Relaxed point defects in Zn3I2O9 (R3)

Each is one defect in a periodic cell, named by the atoms that it adds and removes. Nearby atoms may have rearranged, and its site needn't be the most stable one. Unless it was free, the lattice is the bulk crystal's, which may come from another functional.

One Zn vacancy (I16O72Zn23, charge -2), loosely relaxed in r2SCAN+rVV10:
111
Lattice="-10.4578 0 0 -5.2289 -9.0567 0 -5.2289 -3.0189 14.6059" pbc="T T T"
Zn -5.248 -6.017 0.529
Zn -7.82 -1.502 0.528
Zn -2.622 -1.541 0.525
Zn -10.451 -6.034 0.553
O -13.876 -8.809 1.08
O -8.632 -8.832 1.06
O -11.574 -7.609 1.128
O -6.348 -7.614 1.081
O -13.786 -6.221 1.059
O -8.533 -6.22 1.127
O -11.264 -4.284 1.128
O -8.955 -3.065 1.059
O -11.15 -1.691 1.081
O -6.033 -4.286 1.191
O -3.733 -3.082 1.19
O -5.929 -1.687 1.192
Zn -15.687 -9.058 1.93
Zn -10.452 -9.035 2.048
Zn -13.061 -4.543 2.05
Zn -7.863 -4.535 2.05
I -7.839 -7.582 2.299
I -13.1 -7.535 2.298
I -10.434 -3.002 2.299
I -5.23 -3.017 2.393
O -7.039 -9 3.209
O -9.411 -7.641 3.232
O -14.732 -7.516 3.204
O -12.37 -6.141 3.234
O -9.594 -4.333 3.233
O -9.601 -1.6 3.206
O -12.339 -8.925 3.266
O -7.017 -6.224 3.265
O -4.391 -4.394 3.336
O -6.842 -3.061 3.336
O -12.02 -2.965 3.264
O -4.458 -1.602 3.337
Zn -5.137 -5.922 4.669
Zn -7.786 -1.656 4.675
Zn -2.768 -1.487 4.684
I -15.684 -9.058 5.135
I -10.591 -8.698 5.397
I -8.09 -4.824 5.395
I -12.697 -4.594 5.398
O -6.305 -4.772 5.804
O -3.184 -3.077 5.81
O -6.203 -1.219 5.803
O -16.791 -10.267 5.919
O -14.086 -9.414 5.92
O -8.9 -9.193 5.863
O -16.176 -7.495 5.919
O -13.974 -5.813 5.852
O -8.501 -3.11 5.863
O -11.043 -7.628 6.744
O -8.798 -5.748 6.74
O -11.553 -4.747 6.752
I -5.229 -3.026 8.031
I -13.131 -7.575 8.187
I -7.802 -7.583 8.188
I -10.45 -2.968 8.187
O -9.57 -10.734 8.84
O -14.966 -4.469 8.845
O -6.841 -2.925 8.842
O -14.799 -10.686 9.03
O -17.543 -9.013 9.035
O -12.389 -9.029 8.955
O -14.728 -7.477 9.034
O -6.912 -6.213 8.951
O -12.081 -2.874 8.952
O -9.372 -7.474 9.07
O -12.256 -6.268 9.07
O -9.762 -4.381 9.073
Zn -10.467 -6.042 9.847
Zn -18.351 -10.569 9.937
Zn -13.046 -10.613 9.938
Zn -15.67 -5.998 9.939
O -16.524 -10.444 11.321
O -11.289 -10.449 11.273
O -14.06 -9.091 11.319
O -8.84 -9.103 11.308
O -16.466 -7.632 11.319
O -11.244 -7.644 11.298
O -13.92 -5.901 11.311
O -8.666 -5.916 11.3
O -11.457 -4.551 11.298
O -6.216 -4.552 11.271
O -13.861 -3.106 11.27
O -8.608 -3.104 11.306
I -15.683 -9.055 12.192
I -10.468 -9.062 12.177
Zn -7.837 -7.551 12.222
Zn -13.074 -7.541 12.219
I -13.072 -4.511 12.177
I -7.828 -4.534 12.176
Zn -10.45 -3.013 12.221
Zn -5.225 -3.015 12.224
O -15.015 -10.396 13.439
O -9.794 -10.404 13.409
O -17.179 -8.961 13.438
O -11.96 -8.983 13.423
O -14.856 -7.804 13.436
O -9.647 -7.802 13.428
O -12.395 -5.853 13.431
O -7.15 -5.864 13.424
O -9.333 -4.452 13.427
O -14.571 -4.421 13.407
O -12.258 -3.259 13.422
O -7.004 -3.28 13.405
Zn -13.084 -10.587 13.796
Zn -18.31 -10.54 13.797
Zn -15.659 -6.035 13.796
Zn -10.462 -6.037 13.75

One Zn vacancy (I16O72Zn23, charge -4), loosely relaxed in r2SCAN+rVV10:
111
Lattice="-10.4578 0 0 -5.2289 -9.0567 0 -5.2289 -3.0189 14.6059" pbc="T T T"
Zn -10.453 -6.036 0.584
Zn -5.228 -5.963 0.588
Zn -7.782 -1.549 0.587
Zn -2.681 -1.548 0.589
O -8.589 -8.763 1.032
O -13.75 -6.292 1.034
O -9.036 -3.06 1.032
O -13.85 -8.85 1.058
O -11.538 -7.651 1.119
O -6.323 -7.571 1.058
O -8.517 -6.168 1.116
O -11.316 -4.294 1.115
O -11.199 -1.69 1.059
O -6.06 -4.297 1.178
O -3.711 -3.1 1.18
O -5.922 -1.661 1.173
Zn -15.683 -9.055 1.88
Zn -10.386 -9.06 2.047
Zn -13.111 -4.592 2.047
Zn -7.882 -4.465 2.047
I -13.06 -7.591 2.299
I -7.809 -7.519 2.296
I -10.504 -3.006 2.297
I -5.232 -3.021 2.604
O -6.987 -8.927 3.188
O -14.692 -7.597 3.189
O -9.37 -7.542 3.227
O -12.302 -6.227 3.232
O -9.704 -4.347 3.228
O -9.692 -1.592 3.189
O -12.327 -8.983 3.261
O -6.972 -6.185 3.26
O -12.077 -2.947 3.259
O -4.2 -4.665 3.407
O -7.179 -3.094 3.411
O -4.318 -1.299 3.411
Zn -5.08 -5.918 4.688
Zn -7.814 -1.709 4.699
Zn -2.805 -1.436 4.7
I -15.687 -9.059 5.098
I -10.575 -8.721 5.359
I -8.078 -4.796 5.351
I -12.732 -4.596 5.354
O -6.299 -4.763 5.798
O -3.199 -3.076 5.801
O -6.2 -1.227 5.798
O -16.821 -10.236 5.897
O -14.105 -9.454 5.903
O -16.14 -7.491 5.899
O -8.926 -9.165 5.996
O -13.94 -5.808 5.979
O -8.515 -3.147 5.992
O -11.153 -7.611 6.63
O -8.756 -5.855 6.619
O -11.482 -4.66 6.626
I -5.228 -3.023 8.025
I -10.456 -2.964 8.149
I -13.129 -7.582 8.157
I -7.793 -7.579 8.155
O -9.555 -10.743 8.838
O -14.981 -4.472 8.84
O -6.836 -2.906 8.838
O -12.398 -9.032 8.945
O -6.904 -6.217 8.939
O -12.078 -2.868 8.937
O -14.789 -10.701 9.015
O -17.557 -9.015 9.02
O -14.72 -7.46 9.022
O -9.378 -7.46 9.01
O -12.234 -6.267 9.01
O -9.766 -4.395 9.007
Zn -10.46 -6.039 9.867
Zn -18.337 -10.569 9.956
Zn -13.054 -10.606 9.961
Zn -15.673 -6.003 9.96
O -16.508 -10.446 11.311
O -11.278 -10.441 11.253
O -14.069 -9.076 11.309
O -8.843 -9.093 11.302
O -11.244 -7.652 11.267
O -16.478 -7.644 11.311
O -13.907 -5.905 11.302
O -8.659 -5.913 11.273
O -11.461 -4.545 11.267
O -6.229 -4.549 11.254
O -13.856 -3.119 11.251
O -8.616 -3.114 11.3
I -15.684 -9.055 12.196
I -10.471 -9.052 12.182
Zn -13.064 -7.535 12.236
Zn -7.853 -7.547 12.244
I -13.059 -4.515 12.182
I -7.835 -4.543 12.183
Zn -10.448 -3.025 12.239
Zn -5.224 -3.015 12.196
O -15.002 -10.389 13.434
O -9.805 -10.411 13.391
O -17.182 -8.978 13.433
O -11.981 -8.982 13.389
O -14.87 -7.796 13.431
O -9.661 -7.803 13.429
O -7.142 -5.881 13.395
O -12.387 -5.844 13.427
O -9.324 -4.459 13.427
O -14.571 -4.41 13.387
O -6.991 -3.284 13.387
O -12.247 -3.243 13.39
Zn -18.329 -10.551 13.831
Zn -13.064 -10.596 13.829
Zn -15.659 -6.014 13.828
Zn -10.46 -6.033 14.137

One Zn vacancy (I16O72Zn23, charge -3, atomic moments summing to 0.9 μB), loosely relaxed in r2SCAN+rVV10:
111
Lattice="-10.4578 0 0 -5.2289 -9.0567 0 -5.2289 -3.0189 14.6059" pbc="T T T"
Zn -10.452 -6.034 0.561
Zn -5.241 -5.984 0.551
Zn -7.795 -1.531 0.551
Zn -2.655 -1.545 0.551
O -8.607 -8.793 1.044
O -13.769 -6.262 1.044
O -9.001 -3.06 1.045
O -13.856 -8.834 1.066
O -11.551 -7.628 1.129
O -6.336 -7.586 1.068
O -8.529 -6.19 1.13
O -11.289 -4.291 1.127
O -11.18 -1.691 1.067
O -6.058 -4.292 1.175
O -3.715 -3.098 1.174
O -5.921 -1.666 1.173
Zn -15.682 -9.054 1.891
Zn -10.41 -9.05 2.048
Zn -13.088 -4.571 2.047
Zn -7.879 -4.491 2.053
I -13.078 -7.566 2.299
I -7.823 -7.547 2.299
I -10.474 -3.001 2.298
I -5.231 -3.02 2.502
O -7.011 -8.961 3.195
O -14.711 -7.559 3.193
O -9.388 -7.605 3.234
O -12.347 -6.18 3.235
O -9.643 -4.329 3.236
O -9.65 -1.593 3.195
O -12.33 -8.952 3.267
O -6.999 -6.203 3.267
O -12.051 -2.959 3.263
O -4.297 -4.544 3.382
O -7.019 -3.065 3.384
O -4.376 -1.448 3.384
Zn -5.098 -5.914 4.694
Zn -7.803 -1.694 4.706
Zn -2.796 -1.458 4.705
I -15.687 -9.058 5.109
I -10.591 -8.71 5.384
I -8.084 -4.819 5.379
I -12.709 -4.59 5.383
O -6.305 -4.773 5.817
O -3.187 -3.076 5.824
O -6.207 -1.221 5.82
O -16.811 -10.244 5.905
O -14.102 -9.44 5.912
O -8.92 -9.176 5.943
O -16.152 -7.493 5.908
O -13.949 -5.808 5.93
O -8.513 -3.139 5.941
O -11.112 -7.603 6.676
O -8.785 -5.827 6.667
O -11.493 -4.7 6.678
I -5.229 -3.026 8.029
I -13.134 -7.576 8.17
I -7.795 -7.587 8.17
I -10.447 -2.961 8.168
O -9.559 -10.741 8.84
O -14.975 -4.474 8.844
O -6.839 -2.913 8.841
O -12.39 -9.027 8.945
O -6.909 -6.216 8.941
O -12.077 -2.872 8.941
O -14.789 -10.691 9.028
O -17.548 -9.016 9.032
O -14.725 -7.468 9.032
O -9.379 -7.469 9.029
O -12.243 -6.262 9.029
O -9.758 -4.391 9.029
Zn -18.34 -10.573 9.95
Zn -10.462 -6.04 9.861
Zn -13.043 -10.601 9.953
Zn -15.675 -6.002 9.952
O -16.515 -10.445 11.311
O -11.283 -10.445 11.256
O -14.066 -9.082 11.309
O -8.843 -9.096 11.303
O -16.474 -7.639 11.311
O -11.247 -7.65 11.273
O -13.91 -5.904 11.304
O -8.661 -5.917 11.277
O -6.224 -4.552 11.256
O -11.457 -4.545 11.272
O -13.858 -3.113 11.254
O -8.614 -3.111 11.3
I -15.684 -9.054 12.19
I -10.472 -9.055 12.175
Zn -13.068 -7.538 12.228
Zn -7.848 -7.549 12.234
I -13.061 -4.513 12.174
I -7.833 -4.541 12.175
Zn -10.448 -3.02 12.23
Zn -5.225 -3.016 12.202
O -15.007 -10.392 13.433
O -9.806 -10.408 13.395
O -17.183 -8.973 13.432
O -11.977 -8.983 13.397
O -14.866 -7.798 13.431
O -9.66 -7.803 13.427
O -7.145 -5.877 13.401
O -12.385 -5.845 13.427
O -9.327 -4.459 13.425
O -14.568 -4.413 13.392
O -6.996 -3.286 13.392
O -12.25 -3.247 13.398
Zn -13.072 -10.596 13.815
Zn -18.327 -10.548 13.815
Zn -15.658 -6.019 13.811
Zn -10.457 -6.035 13.997

One I vacancy (I15O72Zn24, charge +1), loosely relaxed in r2SCAN+rVV10:
111
Lattice="-10.4578 0 0 -5.2289 -9.0567 0 -5.2289 -3.0189 14.6059" pbc="T T T"
Zn -5.228 -6.031 0.533
Zn -7.835 -1.513 0.532
Zn -2.618 -1.516 0.527
Zn -10.459 -6.043 0.634
O -6.035 -4.288 1.148
O -3.731 -3.087 1.143
O -5.922 -1.692 1.14
O -13.873 -8.815 1.156
O -8.637 -8.813 1.158
O -11.575 -7.626 1.168
O -6.346 -7.612 1.161
O -13.767 -6.23 1.158
O -8.53 -6.219 1.167
O -11.27 -4.284 1.167
O -8.966 -3.08 1.156
O -11.153 -1.696 1.151
Zn -15.685 -9.06 1.975
Zn -10.452 -9.068 2.011
Zn -13.082 -4.531 2.009
Zn -7.839 -4.524 2.011
I -5.229 -3.021 2.344
I -13.069 -7.554 2.372
I -7.841 -7.55 2.374
I -10.459 -3.023 2.37
O -12.305 -8.956 3.318
O -7.083 -8.96 3.323
O -14.669 -7.506 3.319
O -9.449 -7.515 3.306
O -12.237 -6.178 3.305
O -7.014 -6.185 3.32
O -9.684 -4.43 3.305
O -4.452 -4.417 3.3
O -12.055 -2.981 3.315
O -6.83 -2.994 3.297
O -9.627 -1.651 3.313
O -4.411 -1.644 3.294
Zn -10.458 -6.049 4.763
Zn -5.193 -6.015 4.795
Zn -7.843 -1.548 4.784
Zn -2.635 -1.48 4.788
I -15.68 -9.053 5.199
I -10.475 -9.072 5.238
I -13.066 -4.505 5.226
I -7.831 -4.543 5.236
O -14.074 -9.32 5.994
O -11.081 -7.535 5.995
O -5.797 -7.53 5.996
O -14.065 -5.785 6.045
O -8.859 -5.835 5.995
O -11.435 -4.76 5.988
O -6.225 -4.804 6.017
O -8.448 -3.032 6.038
O -3.178 -2.979 5.997
O -11.482 -1.254 5.998
O -6.279 -1.278 6.009
O -8.864 -9.292 6.052
I -13.074 -7.586 8.141
I -7.807 -7.535 8.144
I -10.496 -2.999 8.138
O -4.972 -3.8 8.544
O -4.468 -2.447 8.535
O -5.891 -2.688 8.582
O -14.71 -10.761 8.891
O -17.664 -9.061 8.91
O -9.432 -7.423 8.921
O -14.704 -7.349 8.892
O -12.176 -6.235 8.929
O -9.774 -4.452 8.926
O -12.412 -9.038 9.007
O -6.887 -6.227 9.002
O -12.088 -2.851 8.998
Zn -10.458 -6.038 9.913
Zn -18.146 -10.523 10.143
Zn -13.226 -10.429 10.143
Zn -15.733 -6.225 10.143
O -11.299 -10.452 11.243
O -6.222 -4.548 11.236
O -13.872 -3.106 11.243
O -16.459 -10.454 11.346
O -8.856 -9.11 11.269
O -14.107 -9.015 11.347
O -16.523 -7.695 11.346
O -11.252 -7.651 11.291
O -13.932 -5.897 11.27
O -8.671 -5.906 11.283
O -11.472 -4.552 11.286
O -8.61 -3.097 11.263
I -10.477 -9.072 12.176
I -13.087 -4.51 12.175
I -7.832 -4.522 12.167
Zn -5.232 -3.014 12.22
I -15.699 -9.057 12.29
Zn -13.066 -7.522 12.286
Zn -7.878 -7.545 12.28
Zn -10.454 -3.04 12.28
O -9.801 -10.405 13.416
O -11.962 -8.99 13.425
O -9.642 -7.807 13.413
O -12.413 -5.863 13.416
O -7.16 -5.854 13.415
O -14.582 -4.429 13.412
O -9.339 -4.434 13.41
O -12.275 -3.265 13.422
O -7.012 -3.275 13.408
O -14.996 -10.394 13.483
O -17.206 -8.994 13.482
O -14.889 -7.783 13.483
Zn -10.465 -6.031 13.773
Zn -18.337 -10.579 13.88
Zn -13.058 -10.582 13.878
Zn -15.695 -6.01 13.878

One I vacancy (I15O72Zn24, charge +3), loosely relaxed in r2SCAN+rVV10:
111
Lattice="-10.4578 0 0 -5.2289 -9.0567 0 -5.2289 -3.0189 14.6059" pbc="T T T"
Zn -5.211 -5.962 0.526
Zn -2.705 -1.469 0.542
Zn -10.522 -6.035 0.576
Zn -7.839 -1.581 0.596
O -8.692 -8.759 1.047
O -6.391 -7.563 1.035
O -13.857 -8.804 1.128
O -8.621 -6.18 1.13
O -6.074 -4.255 1.144
O -9.055 -3.112 1.059
O -3.786 -3.066 1.117
O -11.22 -1.712 1.067
O -11.575 -7.602 1.227
O -13.776 -6.227 1.175
O -11.337 -4.311 1.197
O -5.953 -1.633 1.203
Zn -15.725 -9.042 1.928
Zn -13.136 -4.516 2.022
Zn -7.891 -4.517 1.996
Zn -10.461 -9.036 2.071
I -7.885 -7.527 2.298
I -10.519 -3.025 2.346
I -13.091 -7.542 2.413
I -5.268 -2.999 2.358
O -7.063 -8.946 3.176
O -7.024 -6.176 3.23
O -9.659 -1.615 3.196
O -9.447 -7.56 3.29
O -14.737 -7.519 3.284
O -9.704 -4.375 3.308
O -4.46 -4.4 3.286
O -6.871 -2.993 3.308
O -12.112 -2.929 3.293
O -4.421 -1.633 3.314
O -12.38 -8.972 3.351
O -12.284 -6.192 3.39
Zn -5.206 -6.074 4.703
Zn -7.887 -1.553 4.715
Zn -2.688 -1.494 4.689
Zn -10.542 -6.044 4.98
I -15.729 -9.094 5.186
I -7.878 -4.603 5.202
I -10.528 -9.025 5.266
I -13.084 -4.494 5.263
O -14.145 -9.416 6.009
O -8.892 -9.299 5.99
O -5.788 -7.551 5.987
O -8.863 -5.884 6.036
O -14.104 -5.8 5.991
O -6.244 -4.846 5.952
O -8.452 -3.062 5.961
O -3.261 -2.966 6.005
O -11.585 -1.255 5.978
O -6.308 -1.292 5.984
O -11.155 -7.556 6.135
O -11.484 -4.698 6.103
I -5.271 -3.043 7.855
I -7.765 -7.648 8.196
I -10.449 -2.913 8.208
I -13.225 -7.629 8.291
O -9.78 -10.68 8.725
O -14.827 -4.385 8.682
O -6.86 -3.14 8.719
O -9.768 -4.468 8.803
O -9.421 -7.469 8.877
O -12.219 -6.271 8.899
O -6.913 -6.286 9.015
O -12.092 -2.918 8.954
O -12.445 -9.06 9.063
O -17.579 -9.001 9.241
O -14.873 -10.787 9.342
O -14.672 -7.481 9.398
Zn -18.567 -10.658 9.693
Zn -15.612 -5.793 9.725
Zn -12.933 -10.823 9.78
Zn -10.461 -6.034 9.774
O -8.928 -9.193 11.198
O -11.219 -7.637 11.208
O -8.641 -5.938 11.174
O -6.092 -4.598 11.175
O -11.344 -4.515 11.225
O -8.493 -3.214 11.231
O -13.819 -3.095 11.194
O -11.379 -10.479 11.289
O -13.816 -5.856 11.391
O -14.46 -9.56 11.897
Zn -7.942 -7.596 11.919
I -10.507 -9.071 12.126
I -7.707 -4.636 12.097
Zn -5.167 -3.016 12.074
O -15.32 -8.141 12.229
I -12.936 -4.414 12.151
Zn -10.266 -3.076 12.208
O -17.011 -9.013 12.31
Zn -12.877 -7.348 12.275
O -14.588 -10.366 12.972
O -7.012 -6.07 13.173
O -12.06 -3.05 13.215
O -12.031 -8.881 13.333
O -9.888 -10.392 13.414
O -9.612 -7.841 13.351
O -9.179 -4.509 13.398
O -6.856 -3.438 13.375
O -15.051 -7.807 13.466
O -12.252 -5.716 13.465
O -14.378 -4.26 13.467
O -17.245 -9.111 13.637
Zn -12.751 -10.679 13.831
Zn -10.334 -6.064 13.794
Zn -15.691 -5.674 13.904
Zn -18.483 -10.736 13.979

One I vacancy (I15O72Zn24, charge -1), loosely relaxed in r2SCAN+rVV10:
111
Lattice="-10.4578 0 0 -5.2289 -9.0567 0 -5.2289 -3.0189 14.6059" pbc="T T T"
Zn -5.282 -6.374 0.539
Zn -2.299 -1.389 0.535
Zn -8.099 -1.3 0.53
Zn -10.435 -6.055 0.698
O -5.572 -4.583 1.046
O -3.702 -2.54 1.039
O -6.403 -1.938 1.046
O -8.659 -8.859 1.414
O -13.795 -6.185 1.414
O -8.906 -3.077 1.414
O -13.9 -8.789 1.531
O -6.348 -7.66 1.537
O -11.488 -7.555 1.509
O -8.62 -6.18 1.522
O -11.232 -4.402 1.51
O -11.109 -1.687 1.528
Zn -3.724 -4.252 1.797
Zn -7.04 -3.702 1.801
Zn -4.907 -1.099 1.796
Zn -15.677 -9.067 2.437
I -7.956 -7.551 2.536
I -13.004 -7.448 2.529
I -10.395 -3.133 2.528
O -7.103 -8.864 3.619
O -14.562 -7.538 3.62
O -9.696 -1.737 3.618
O -12.208 -8.92 3.662
O -9.542 -7.568 3.683
O -12.228 -6.068 3.682
O -7.087 -6.137 3.678
O -9.589 -4.494 3.686
O -4.003 -4.536 3.71
O -7.145 -3.335 3.714
O -12.068 -3.087 3.663
O -4.531 -1.21 3.709
Zn -5.143 -6.083 4.768
Zn -10.457 -6.048 4.798
Zn -7.913 -1.577 4.761
Zn -2.622 -1.424 4.762
I -10.467 -9.077 4.958
I -13.075 -4.52 4.957
I -7.83 -4.538 4.963
I -15.681 -9.064 5.471
O -11.124 -7.621 5.816
O -8.764 -5.834 5.823
O -6.249 -4.787 5.795
O -11.487 -4.679 5.817
O -3.197 -3.026 5.786
O -6.238 -1.271 5.786
O -8.961 -9.213 5.937
O -13.947 -5.754 5.939
O -8.462 -3.164 5.942
O -16.833 -10.229 6.247
O -14.098 -9.483 6.247
O -16.112 -7.487 6.253
I -5.231 -3.024 7.919
I -13.046 -7.579 8.039
I -7.833 -7.513 8.037
I -10.501 -3.032 8.04
O -9.643 -10.705 8.758
O -12.342 -9.054 8.813
O -6.909 -6.164 8.808
O -14.913 -4.419 8.764
O -6.833 -2.995 8.751
O -12.132 -2.899 8.807
O -14.878 -10.758 8.924
O -17.572 -8.916 8.927
O -14.62 -7.5 8.928
O -9.428 -7.406 8.87
O -12.159 -6.248 8.87
O -9.79 -4.457 8.885
Zn -13.069 -10.648 9.689
Zn -18.381 -10.535 9.695
Zn -15.627 -5.996 9.697
Zn -10.458 -6.04 9.906
O -11.247 -7.738 11.084
O -8.585 -5.86 11.084
O -11.546 -4.5 11.079
O -11.329 -10.471 11.336
O -8.801 -9.251 11.289
O -16.425 -7.607 11.35
O -14.075 -5.859 11.288
O -6.181 -4.568 11.334
O -13.866 -3.055 11.329
O -8.5 -2.98 11.285
O -16.563 -10.411 11.363
O -14.069 -9.138 11.363
Zn -13.04 -7.522 12.094
Zn -7.872 -7.52 12.095
Zn -10.462 -3.048 12.072
I -10.466 -9.01 12.158
I -13.035 -4.536 12.156
I -7.879 -4.545 12.157
Zn -5.228 -3.012 12.237
I -15.689 -9.045 12.302
Zn -18.307 -10.55 12.918
Zn -13.085 -10.566 12.912
Zn -15.685 -6.027 12.912
O -9.598 -7.688 13.173
O -12.327 -5.946 13.176
O -9.459 -4.449 13.168
O -11.971 -8.954 13.336
O -7.176 -5.876 13.337
O -12.235 -3.26 13.333
O -14.989 -10.369 13.489
O -9.787 -10.342 13.46
O -17.2 -8.982 13.465
O -14.883 -7.764 13.465
O -14.529 -4.455 13.455
O -7.065 -3.293 13.456
Zn -10.458 -6.037 14.264

One I vacancy (I15O72Zn24, charge -3), loosely relaxed in r2SCAN+rVV10:
111
Lattice="-10.4578 0 0 -5.2289 -9.0567 0 -5.2289 -3.0189 14.6059" pbc="T T T"
Zn -5.398 -6.306 0.527
Zn -7.965 -1.297 0.491
Zn -10.189 -6.039 0.586
Zn -2.279 -1.286 0.55
O -10.942 -4.206 0.927
O -5.556 -4.519 1.069
O -3.602 -2.526 1.071
O -6.286 -1.9 1.074
O -11.518 -7.406 1.178
O -13.756 -8.628 1.264
O -13.773 -6.079 1.324
O -10.954 -1.596 1.329
O -8.632 -8.783 1.368
O -8.728 -3.017 1.401
O -8.479 -6.155 1.539
O -6.274 -7.682 1.585
Zn -4.794 -1.061 1.797
Zn -3.75 -4.193 1.93
Zn -6.884 -3.591 1.995
Zn -15.456 -9.015 2.322
I -12.903 -7.318 2.43
I -10.305 -3.069 2.373
I -7.894 -7.551 2.584
O -12.043 -8.808 3.414
O -14.428 -7.559 3.504
O -12.157 -5.958 3.471
O -9.504 -1.525 3.467
O -7.185 -8.952 3.597
O -9.563 -7.529 3.62
O -12.655 -3.111 3.714
O -4.581 -1.19 3.72
O -7.036 -6.266 3.768
O -4.232 -4.665 3.784
O -9.323 -4.633 3.791
O -7.075 -3.366 3.881
Zn -10.512 -5.916 4.827
Zn -7.966 -1.66 4.778
Zn -2.784 -1.444 4.845
I -10.533 -8.968 4.869
Zn -5.19 -6.123 4.874
I -13.263 -4.365 4.99
I -7.899 -4.601 5.063
I -15.718 -9.092 5.359
O -11.568 -10.179 5.71
O -11.248 -7.521 5.692
O -11.6 -4.526 5.721
O -9.069 -9.114 5.918
O -13.916 -5.802 5.91
O -6.327 -4.87 5.931
O -8.822 -5.884 5.974
O -8.51 -3.192 6.018
O -3.467 -3.03 6.003
O -16.853 -10.308 6.093
O -14.166 -9.499 6.184
O -16.151 -7.567 6.248
I -13.091 -7.566 8.007
I -10.589 -3.096 8.033
I -5.355 -3.012 8.001
I -7.857 -7.583 8.052
O -15.067 -4.488 8.722
O -9.663 -10.77 8.846
O -14.958 -10.75 8.781
O -12.386 -9.051 8.774
O -9.471 -7.427 8.846
O -12.125 -6.25 8.775
O -12.2 -2.943 8.831
O -17.663 -9.051 8.886
O -14.631 -7.457 8.939
O -6.924 -6.272 8.871
O -6.925 -2.954 8.901
O -9.821 -4.447 8.951
Zn -13.233 -10.582 9.688
Zn -18.408 -10.62 9.881
Zn -10.481 -6.082 9.925
Zn -15.679 -6.011 9.876
O -11.26 -7.762 11.132
O -8.605 -5.894 11.096
O -11.528 -4.525 11.138
O -16.476 -10.51 11.246
O -8.843 -9.192 11.213
O -16.424 -7.727 11.171
O -13.956 -5.912 11.206
O -6.216 -4.533 11.25
O -14.014 -9.24 11.275
O -13.923 -3.175 11.28
O -8.529 -3.007 11.322
O -11.286 -10.5 11.403
I -15.692 -9.108 12.15
Zn -7.822 -7.569 12.065
Zn -13.043 -7.543 12.116
I -13.069 -4.581 12.144
I -7.848 -4.581 12.133
I -10.413 -9.031 12.18
Zn -10.484 -3.095 12.171
Zn -5.201 -3.069 12.285
Zn -13.056 -10.587 12.826
O -9.568 -7.699 13.195
O -12.337 -5.938 13.235
O -9.409 -4.486 13.209
O -17.19 -8.958 13.32
O -14.792 -7.834 13.283
O -7.147 -5.928 13.284
O -14.988 -10.378 13.434
O -11.937 -8.989 13.377
O -12.285 -3.264 13.352
O -7.03 -3.319 13.442
O -9.726 -10.338 13.519
O -14.561 -4.533 13.478
Zn -15.713 -6.163 13.822
Zn -18.221 -10.516 13.945
Zn -10.397 -6.037 14.272

One I vacancy (I15O72Zn24, charge +2, atomic moments summing to 0.9 μB), loosely relaxed in r2SCAN+rVV10:
111
Lattice="-10.4578 0 0 -5.2289 -9.0567 0 -5.2289 -3.0189 14.6059" pbc="T T T"
Zn -10.435 -6.049 0.323
Zn -5.205 -6.015 0.52
Zn -2.636 -1.503 0.514
Zn -7.809 -1.576 0.569
O -8.642 -8.797 1.041
O -11.151 -1.756 1.022
O -13.819 -8.807 1.124
O -6.343 -7.625 1.065
O -8.571 -6.223 1.136
O -11.26 -4.354 1.143
O -6.029 -4.267 1.139
O -8.967 -3.136 1.078
O -3.75 -3.071 1.119
O -13.778 -6.227 1.228
O -5.92 -1.642 1.209
O -11.531 -7.582 1.271
Zn -15.678 -9.098 1.918
Zn -10.42 -9.036 2.04
Zn -7.847 -4.558 1.984
Zn -13.068 -4.524 1.964
I -7.838 -7.564 2.299
I -10.468 -3.064 2.301
I -13.053 -7.548 2.425
I -5.234 -3.009 2.359
O -7.035 -8.996 3.188
O -6.975 -6.213 3.242
O -12.08 -2.977 3.226
O -9.644 -1.642 3.189
O -14.701 -7.553 3.304
O -9.392 -7.613 3.29
O -9.68 -4.401 3.307
O -4.435 -4.405 3.293
O -6.837 -3.015 3.309
O -4.397 -1.634 3.316
O -12.372 -8.999 3.363
O -12.267 -6.209 3.441
Zn -2.696 -1.45 4.648
Zn -5.198 -6.092 4.684
Zn -7.882 -1.557 4.688
Zn -10.579 -5.995 4.999
I -15.713 -9.109 5.183
I -7.867 -4.61 5.179
I -13.099 -4.454 5.242
I -10.53 -8.995 5.251
O -6.245 -4.861 5.949
O -8.44 -3.069 5.935
O -11.598 -1.263 5.948
O -14.151 -9.448 6.039
O -8.899 -9.268 5.984
O -16.244 -7.566 5.976
O -8.879 -5.87 6.016
O -14.113 -5.763 5.974
O -3.301 -2.928 5.964
O -6.305 -1.272 5.959
O -11.16 -7.536 6.135
O -11.514 -4.648 6.12
I -5.301 -3.008 7.859
I -7.8 -7.596 8.216
I -10.461 -2.846 8.235
I -13.219 -7.595 8.257
O -9.793 -10.638 8.696
O -14.853 -4.338 8.694
O -6.89 -3.082 8.724
O -9.814 -4.424 8.8
O -9.461 -7.367 8.867
O -12.23 -6.235 8.89
O -6.919 -6.204 8.943
O -12.123 -2.828 8.936
O -12.465 -9.035 9.036
O -17.635 -8.903 9.334
O -14.708 -7.446 9.297
O -14.903 -10.755 9.416
Zn -18.613 -10.602 9.741
Zn -15.612 -5.772 9.734
Zn -12.954 -10.775 9.826
Zn -10.514 -5.972 9.825
O -9.083 -9.161 11.118
O -8.648 -5.958 11.165
O -6.105 -4.605 11.186
O -11.337 -4.468 11.218
O -8.504 -3.223 11.24
O -13.832 -3.06 11.206
O -11.477 -10.49 11.338
O -11.375 -7.642 11.301
O -13.783 -5.833 11.353
Zn -7.972 -7.636 11.905
O -14.401 -9.451 12.022
I -10.584 -9.074 12.15
O -15.189 -8.3 12.148
I -7.728 -4.651 12.101
I -12.942 -4.401 12.133
Zn -5.187 -3.021 12.119
Zn -10.269 -3.015 12.231
O -17.246 -9.154 12.313
Zn -12.955 -7.335 12.507
O -14.731 -10.366 13.113
O -7.041 -6.079 13.184
O -12.078 -3.076 13.235
O -9.632 -7.855 13.342
O -9.888 -10.419 13.381
O -14.781 -7.685 13.425
O -9.198 -4.521 13.39
O -14.395 -4.294 13.448
O -6.884 -3.454 13.385
O -12.001 -8.947 13.467
O -12.236 -5.685 13.475
O -17.348 -9.167 13.689
Zn -12.852 -10.718 13.837
Zn -10.325 -6.077 13.8
Zn -15.638 -5.825 13.793
Zn -18.505 -10.757 13.969
